Relaxed point defects in V4GaSiC2 (P-6m2)

Each is one defect in a periodic cell, named by the atoms that it adds and removes. Nearby atoms may have rearranged, and its site needn't be the most stable one. Unless it was free, the lattice is the bulk crystal's, which may come from another functional.

One C vacancy (C23Ga12Si12V48), relaxed in r2SCAN:
95
Lattice="-8.7902 -5.0751 0 8.7902 -5.0751 0 0 0 12.3493" pbc="T T T"
Ga -4.386 -7.607 0
Ga -1.428 -7.634 0.008
Ga -2.931 -5.086 0
Ga 0.009 -5.07 0
Ga 2.921 -5.07 0
Ga 5.861 -5.086 0
Ga -4.432 -2.559 0.008
Ga -1.474 -2.532 0
Ga 1.465 -2.495 0.008
V 0.04 -8.482 2.104
V -7.325 -5.874 2.104
V -4.4 -5.918 2.082
V -1.45 -5.929 2.077
V 1.465 -5.927 2.082
V 4.38 -5.929 2.077
V -5.9 -3.407 2.104
V -2.944 -3.392 2.077
V -0.001 -3.366 2.077
V 2.931 -3.366 2.077
V 5.874 -3.392 2.077
V -1.46 -0.843 2.082
C -2.92 -6.773 3.148
C -1.465 -4.229 3.146
C 1.465 -4.217 3.148
C 4.395 -4.229 3.146
C -2.94 -1.698 3.148
C -5.857 -6.758 3.166
C 0.009 -6.769 3.166
C 2.921 -6.769 3.166
C -4.402 -4.236 3.166
C 7.332 -4.236 3.166
C -0.003 -1.682 3.166
V -1.447 -7.623 4.28
V 1.465 -7.56 4.309
V -5.815 -5.101 4.309
V -2.918 -5.08 4.272
V -0.001 -5.062 4.272
V 2.931 -5.062 4.272
V 5.848 -5.08 4.272
V -4.413 -2.548 4.28
V -1.476 -2.545 4.272
V 1.465 -2.517 4.28
V 4.406 -2.545 4.272
V -0.045 -0.026 4.309
Si -2.92 -8.461 6.172
Si 0.018 -8.469 6.174
Si -7.325 -5.9 6.174
Si -4.391 -5.923 6.169
Si -1.458 -5.929 6.172
Si 1.465 -5.917 6.169
Si 4.388 -5.929 6.172
Si -5.878 -3.394 6.174
Si -2.94 -3.386 6.172
Si 0.003 -3.373 6.172
Si 2.927 -3.373 6.172
Si -1.469 -0.848 6.169
V -1.464 -7.613 8.072
V 1.465 -7.609 8.058
V -5.857 -5.077 8.058
V -2.926 -5.077 8.067
V 0 -5.071 8.067
V 2.93 -5.071 8.067
V 5.856 -5.077 8.067
V -4.396 -2.538 8.072
V -1.469 -2.54 8.067
V 1.465 -2.537 8.072
V 4.399 -2.54 8.067
V -0.003 -0.002 8.058
C -5.858 -6.767 9.185
C -2.927 -6.768 9.191
C 0.001 -6.765 9.185
C 2.929 -6.765 9.185
C -7.325 -4.229 9.178
C -4.394 -4.231 9.185
C -1.465 -4.229 9.192
C 1.465 -4.226 9.191
C 4.395 -4.229 9.192
C 7.324 -4.231 9.185
C -2.933 -1.693 9.191
C -0.002 -1.691 9.185
V 0.002 -8.46 10.259
V -7.325 -5.918 10.259
V -4.394 -5.921 10.265
V -1.462 -5.923 10.273
V 1.465 -5.92 10.265
V 4.392 -5.923 10.273
V -5.863 -3.385 10.259
V -2.933 -3.385 10.273
V 0.001 -3.38 10.273
V 2.93 -3.38 10.273
V 5.863 -3.385 10.273
V -1.466 -0.846 10.265
Ga 1.465 -7.622 12.347
Ga -8.782 -5.07 12.347
Ga -5.868 -5.07 12.347
